Relaxed surfaces of Ag2SiTe3 (Imm2)

Miller indices refer to the conventional cell with roughly a = 4.4 Å, b = 13.1 Å, c = 6.4 Å. A slab's termination, or an adsorbate's site, needn't be the most stable one. Unless it was free, the lattice is the bulk crystal's, which may come from another functional.

A (010) slab (4 Ag, 2 Si and 6 Te atoms), relaxed in r2SCAN+rVV10:
12
Lattice="4.3188 0 0 0 6.3949 0 0 0 25.098" pbc="T T F"
Te 2.159 4.681 7.111
Ag 0 6.057 8.03
Si 2.159 3.505 9.264
Te 0 1.979 9.384
Ag 0 0.067 11.387
Te 2.159 4.796 11.403
Te 0 1.598 13.695
Ag 2.159 3.264 13.711
Te 2.159 5.176 15.714
Si 0 0.307 15.834
Ag 2.159 2.86 17.068
Te 0 1.483 17.987

A (010) slab with O added as an adsorbate (8 Ag, 1 O, 4 Si and 12 Te atoms), relaxed in r2SCAN+rVV10 with the first 16 atoms held:
25
Lattice="4.3188 6.3949 0 -4.3188 6.3949 0 0 0 25.098" pbc="T T F"
Te -2.159 4.681 5.861
Te 2.159 4.681 5.861
Ag 0 6.057 6.78
Ag 0 12.452 6.78
Si -2.159 3.505 8.014
Si 2.159 3.505 8.014
Te 0 1.979 8.134
Te 0 8.373 8.134
Ag 0 0.067 10.137
Ag 0 6.462 10.137
Te -2.159 4.796 10.153
Te 2.159 4.796 10.153
Te 0 1.598 12.445
Te 0 7.993 12.445
Ag -2.159 3.264 12.461
Ag 2.159 3.264 12.461
O 0.88 5.302 14.257
Te -2.276 5.208 14.467
Si -0.075 6.599 14.51
Si 0.092 0.478 14.656
Te 2.778 4.837 14.678
Ag 2.165 9.223 15.713
Ag -1.783 9.11 16.284
Te 0.11 1.699 16.792
Te 0.318 7.507 16.768

A (010) slab with O added as an adsorbate (8 Ag, 1 O, 4 Si and 12 Te atoms), relaxed in r2SCAN+rVV10 with the first 16 atoms held:
25
Lattice="4.3188 6.3949 0 -4.3188 6.3949 0 0 0 25.098" pbc="T T F"
Te -2.159 4.681 5.861
Te 2.159 4.681 5.861
Ag 0 6.057 6.78
Ag 0 12.452 6.78
Si -2.159 3.505 8.014
Si 2.159 3.505 8.014
Te 0 1.979 8.134
Te 0 8.373 8.134
Ag 0 0.067 10.137
Ag 0 6.462 10.137
Te -2.159 4.796 10.153
Te 2.159 4.796 10.153
Te 0 1.598 12.445
Te 0 7.993 12.445
Ag -2.159 3.264 12.461
Ag 2.159 3.264 12.461
Te 2.54 5.219 14.554
Si -0.841 7.074 14.649
O -2.346 7.733 14.626
Te -2.071 4.816 14.669
Si -3.808 6.836 14.718
Ag 2.302 8.997 16.195
Ag 2.103 3.248 16.356
Te -0.025 7.847 16.874
Te 0.163 1.349 17.09

A (010) slab (8 Ag, 4 Si and 12 Te atoms), relaxed in r2SCAN+rVV10 with the first 16 atoms held:
24
Lattice="4.3188 6.3949 0 -4.3188 6.3949 0 0 0 25.098" pbc="T T F"
Te -2.159 4.681 5.861
Te 2.159 4.681 5.861
Ag 0 6.057 6.78
Ag 0 12.452 6.78
Si -2.159 3.505 8.014
Si 2.159 3.505 8.014
Te 0 1.979 8.134
Te 0 8.373 8.134
Ag 0 0.067 10.137
Ag 0 6.462 10.137
Te -2.159 4.796 10.153
Te 2.159 4.796 10.153
Te 0 1.598 12.445
Te 0 7.993 12.445
Ag -2.159 3.264 12.461
Ag 2.159 3.264 12.461
Te -2.157 5.175 14.464
Te 2.159 5.172 14.467
Si 0 0.302 14.582
Si 0.003 6.7 14.584
Ag -2.154 9.253 15.829
Ag 2.174 9.256 15.822
Te 0.007 1.473 16.739
Te 0.01 7.88 16.737

A (010) slab with OH added as an adsorbate (8 Ag, 1 H, 1 O, 4 Si and 12 Te atoms), relaxed in r2SCAN+rVV10 with the first 16 atoms held:
26
Lattice="4.3188 6.3949 0 -4.3188 6.3949 0 0 0 25.098" pbc="T T F"
Te -2.159 4.681 5.861
Te 2.159 4.681 5.861
Ag 0 6.057 6.78
Ag 0 12.452 6.78
Si -2.159 3.505 8.014
Si 2.159 3.505 8.014
Te 0 1.979 8.134
Te 0 8.373 8.134
Ag 0 0.067 10.137
Ag 0 6.462 10.137
Te -2.159 4.796 10.153
Te 2.159 4.796 10.153
Te 0 1.598 12.445
Te 0 7.993 12.445
Ag -2.159 3.264 12.461
Ag 2.159 3.264 12.461
Te -1.984 5.438 14.295
Te 1.97 5.452 14.283
Si -0.004 0.298 14.624
Ag -2.119 9.294 15.309
Ag 2.099 9.288 15.327
Si -0.005 6.092 15.922
Te -0.005 1.736 16.577
Te -0.015 8.377 16.822
O -0.005 5.027 17.173
H 0.019 5.444 18.042

A (010) slab (8 Ag, 4 Si and 12 Te atoms), relaxed in r2SCAN+rVV10 with the first 16 atoms held:
24
Lattice="4.3188 6.3949 0 -4.3188 6.3949 0 0 0 25.098" pbc="T T F"
Te -2.159 4.681 5.861
Te 2.159 4.681 5.861
Ag 0 6.057 6.78
Ag 0 12.452 6.78
Si -2.159 3.505 8.014
Si 2.159 3.505 8.014
Te 0 1.979 8.134
Te 0 8.373 8.134
Ag 0 0.067 10.137
Ag 0 6.462 10.137
Te -2.159 4.796 10.153
Te 2.159 4.796 10.153
Te 0 1.598 12.445
Te 0 7.993 12.445
Ag -2.159 3.264 12.461
Ag 2.159 3.264 12.461
Te -2.04 5.388 14.337
Te 2.032 5.392 14.334
Si -0.003 0.258 14.597
Ag -1.99 9.191 15.305
Ag 1.974 9.186 15.304
Si -0.005 5.699 16.226
Te -0.007 1.765 16.522
Te -0.009 8.144 16.868

A (010) slab (8 Ag, 4 Si and 12 Te atoms), relaxed in HSE06+D4 with the first 16 atoms held:
24
Lattice="4.3188 6.3949 0 -4.3188 6.3949 0 0 0 25.098" pbc="T T F"
Te -2.159 4.681 5.861
Te 2.159 4.681 5.861
Ag 0 6.057 6.78
Ag 0 12.452 6.78
Si -2.159 3.505 8.014
Si 2.159 3.505 8.014
Te 0 1.979 8.134
Te 0 8.373 8.134
Ag 0 0.067 10.137
Ag 0 6.462 10.137
Te -2.159 4.796 10.153
Te 2.159 4.796 10.153
Te 0 1.598 12.445
Te 0 7.993 12.445
Ag -2.159 3.264 12.461
Ag 2.159 3.264 12.461
Te -2.159 5.198 14.438
Te 2.159 5.198 14.438
Si 0 0.319 14.559
Si 0 6.714 14.559
Ag -2.159 9.303 15.851
Ag 2.159 9.303 15.851
Te 0 1.476 16.704
Te 0 7.871 16.704

A (010) slab with O added as an adsorbate (8 Ag, 1 O, 4 Si and 12 Te atoms), relaxed in HSE06+D4 with the first 16 atoms held:
25
Lattice="4.3188 6.3949 0 -4.3188 6.3949 0 0 0 25.098" pbc="T T F"
Te -2.159 4.681 5.861
Te 2.159 4.681 5.861
Ag 0 6.057 6.78
Ag 0 12.452 6.78
Si -2.159 3.505 8.014
Si 2.159 3.505 8.014
Te 0 1.979 8.134
Te 0 8.373 8.134
Ag 0 0.067 10.137
Ag 0 6.462 10.137
Te -2.159 4.796 10.153
Te 2.159 4.796 10.153
Te 0 1.598 12.445
Te 0 7.993 12.445
Ag -2.159 3.264 12.461
Ag 2.159 3.264 12.461
O 0.911 5.363 14.266
Te -2.252 5.224 14.44
Si -0.075 6.632 14.502
Si 0.103 0.45 14.616
Te 2.771 4.847 14.649
Ag 2.153 9.31 15.819
Ag -1.833 9.155 16.309
Te 0.084 1.651 16.75
Te 0.278 7.545 16.747

A (010) slab with O added as an adsorbate (8 Ag, 1 O, 4 Si and 12 Te atoms), relaxed in RPBE with the first 12 atoms held:
25
Lattice="4.4582 6.5707 0 -4.4582 6.5707 0 0 0 25.4162" pbc="T T F"
Te -2.229 4.803 5.899
Te 2.229 4.803 5.899
Ag 0 6.295 6.609
Ag 0 12.866 6.609
Si -2.229 3.569 8.075
Si 2.229 3.569 8.075
Te 0 2.017 8.175
Te 0 8.588 8.175
Te -2.229 4.915 10.236
Te 2.229 4.915 10.236
Ag 0 0.056 10.309
Ag 0 6.627 10.309
Ag 2.127 9.711 12.377
Ag 2.198 3.384 12.605
Te -0.01 1.643 12.715
Te -0.107 8.115 12.738
O -0.904 5.421 14.664
Te -2.868 4.885 14.763
Te 2.314 5.268 14.804
Si -0.118 0.375 14.919
Si 0.065 6.738 14.866
Ag -2.248 9.512 16.36
Ag 1.916 9.407 16.59
Te -0.122 1.603 17.102
Te -0.223 7.766 17.136

A (010) slab with O added as an adsorbate (8 Ag, 1 O, 4 Si and 12 Te atoms), relaxed in RPBE with the first 12 atoms held:
25
Lattice="4.4582 6.5707 0 -4.4582 6.5707 0 0 0 25.4162" pbc="T T F"
Te -2.229 4.803 5.899
Te 2.229 4.803 5.899
Ag 0 6.295 6.609
Ag 0 12.866 6.609
Si -2.229 3.569 8.075
Si 2.229 3.569 8.075
Te 0 2.017 8.175
Te 0 8.588 8.175
Te -2.229 4.915 10.236
Te 2.229 4.915 10.236
Ag 0 0.056 10.309
Ag 0 6.627 10.309
Ag -2.124 3.259 12.547
Te 0.129 1.662 12.612
Te 0.097 8.136 12.68
Ag -2.033 10.1 12.76
O -2.333 7.92 14.83
Te -2.135 4.926 14.868
Te 2.782 5.372 14.909
Si -3.837 7.051 14.935
Si -0.84 7.195 14.886
Ag 2.37 9.279 16.572
Ag -2.089 9.902 16.729
Te 0.039 7.953 17.146
Te 0.243 1.489 17.302

A (010) slab with O added as an adsorbate (8 Ag, 1 O, 4 Si and 12 Te atoms), relaxed in RPBE with the first 12 atoms held:
25
Lattice="4.4582 6.5707 0 -4.4582 6.5707 0 0 0 25.4162" pbc="T T F"
Te -2.229 4.803 5.899
Te 2.229 4.803 5.899
Ag 0 6.295 6.609
Ag 0 12.866 6.609
Si -2.229 3.569 8.075
Si 2.229 3.569 8.075
Te 0 2.017 8.175
Te 0 8.588 8.175
Te -2.229 4.915 10.236
Te 2.229 4.915 10.236
Ag 0 0.056 10.309
Ag 0 6.627 10.309
Ag -2.199 9.843 12.493
Ag 2.199 9.843 12.493
Te 0 8.077 12.732
Te 0 1.659 12.757
O 0 5.15 14.66
Te -3.013 4.892 14.817
Te 3.013 4.892 14.817
Si 0 6.711 14.835
Si 0 0.485 15.006
Ag -2.08 9.402 16.595
Ag 2.08 9.402 16.595
Te 0 7.622 17.142
Te 0 1.597 17.243

A (010) slab with OH added as an adsorbate (8 Ag, 1 H, 1 O, 4 Si and 12 Te atoms), relaxed in RPBE with the first 12 atoms held:
26
Lattice="4.4582 6.5707 0 -4.4582 6.5707 0 0 0 25.4162" pbc="T T F"
Te -2.229 4.803 5.899
Te 2.229 4.803 5.899
Ag 0 6.295 6.609
Ag 0 12.866 6.609
Si -2.229 3.569 8.075
Si 2.229 3.569 8.075
Te 0 2.017 8.175
Te 0 8.588 8.175
Te -2.229 4.915 10.236
Te 2.229 4.915 10.236
Ag 0 0.056 10.309
Ag 0 6.627 10.309
Ag 1.721 9.508 12.261
Te -0.14 1.806 12.555
Ag 2.192 3.41 12.683
Te -0.325 7.894 13.197
Te -2.513 5.265 13.937
Si 0.152 0.348 14.624
Te 2.502 5.447 14.91
Si 0.619 7.157 15.549
Ag -1.427 3.457 15.77
O -0.363 6.039 16.332
Ag -1.585 9.566 16.347
Te 0.505 1.643 16.763
H -1.114 6.459 16.794
Te 0.939 8.952 17.271

A (010) slab with CO added as an adsorbate (8 Ag, 1 C, 1 O, 4 Si and 12 Te atoms), relaxed in RPBE with the first 16 atoms held:
26
Lattice="4.4582 6.5707 0 -4.4582 6.5707 0 0 0 25.4162" pbc="T T F"
Te -2.229 4.798 5.898
Te 2.229 4.798 5.898
Ag 0 6.289 6.62
Ag 0 12.86 6.62
Si -2.229 3.571 8.078
Si 2.229 3.571 8.078
Te 0 2.017 8.179
Te 0 8.588 8.179
Te -2.229 4.92 10.239
Te 2.229 4.92 10.239
Ag 0 0.059 10.308
Ag 0 6.63 10.308
Ag -2.229 3.344 12.608
Ag 2.229 3.344 12.608
Te 0 1.635 12.677
Te 0 8.206 12.677
Te -2.231 5.3 14.743
Si -0.009 0.283 14.832
Te 2.227 5.268 14.778
Si 0.004 6.855 14.833
Ag 2.219 9.567 16.295
Ag 2.214 3.278 16.93
Te -0.006 1.511 17.016
Te -0.017 8.088 17.011
C 2.01 4.336 18.863
O 1.622 4.585 19.909
